Relaxed point defects in MgPd3 (I4/mmm)

Each is one defect in a periodic cell, named by the atoms that it adds and removes. Nearby atoms may have rearranged, and its site needn't be the most stable one. Unless it was free, the lattice is the bulk crystal's, which may come from another functional.

One interstitial Be atom (BeMg18Pd54), relaxed in r2SCAN with the lattice free:
73
Lattice="-5.9063 -5.9062 7.9261 5.9062 -5.9062 7.9261 -23.625 0 15.8522" pbc="T T T"
Pd -3.954 -1.967 3.989
Pd -3.932 -3.936 5.94
Pd 0.007 -3.936 5.94
Mg -5.901 -1.967 5.97
Pd -3.901 -5.88 7.927
Pd -0.024 -5.88 7.927
Pd 3.944 -5.753 7.927
Pd -5.876 -3.905 7.927
Pd -1.962 -3.914 7.927
Pd -7.869 -1.967 7.927
Mg -5.898 -5.902 9.884
Mg -1.962 -5.905 9.883
Mg 1.973 -5.902 9.884
Pd -7.869 -3.913 9.94
Pd -3.932 -3.936 9.913
Mg -9.837 -1.967 9.883
Pd -5.877 -7.873 11.915
Pd -1.962 -7.873 11.89
Pd -11.803 -5.901 11.89
Pd -7.869 -5.881 11.915
Pd -3.934 -5.901 11.89
Pd -9.841 -3.939 11.89
Pd -11.783 -1.967 11.864
Pd -1.962 -9.82 13.84
Pd -13.775 -5.926 13.84
Pd -17.735 -1.967 13.84
Mg -7.869 -7.873 13.875
Mg -3.931 -7.873 13.896
Pd -9.838 -5.904 13.866
Pd -5.9 -5.904 13.866
Mg -15.746 -3.938 13.895
Mg -11.804 -3.938 13.895
Pd -3.955 -9.811 15.853
Pd -9.816 -7.873 15.853
Pd -5.922 -7.873 15.853
Pd -15.768 -5.935 15.853
Pd -11.782 -5.935 15.853
Pd -7.869 -5.926 15.853
Pd -13.775 -4.087 15.853
Pd -17.743 -3.959 15.853
Pd -19.681 -1.967 15.853
Pd -5.9 -9.842 17.839
Mg -11.807 -7.873 17.809
Mg -7.869 -7.873 17.831
Pd -17.712 -5.904 17.839
Pd -9.838 -5.904 17.839
Mg -19.681 -3.935 17.809
Mg -15.746 -3.938 17.811
Pd -13.775 -5.926 17.866
Pd -21.628 -1.967 17.866
Pd -7.869 -9.865 19.791
Pd -11.803 -9.845 19.816
Pd -13.775 -7.873 19.816
Pd -9.86 -7.873 19.791
Pd -23.616 -5.901 19.816
Pd -19.681 -5.881 19.791
Pd -15.747 -5.901 19.816
Pd -25.587 -3.958 19.841
Pd -21.653 -3.939 19.816
Pd -19.681 -7.873 21.655
Mg -13.775 -9.841 21.822
Pd -15.722 -7.873 21.766
Mg -25.587 -5.905 21.822
Mg -21.652 -5.902 21.821
Mg -17.71 -5.902 21.821
Pd -15.713 -9.866 23.779
Pd -21.801 -7.873 23.779
Be -19.681 -7.873 23.779
Pd -17.561 -7.873 23.779
Mg -17.71 -9.844 25.737
Pd -23.641 -7.873 25.792
Pd -19.681 -7.873 25.903
Pd -23.616 -9.845 27.742
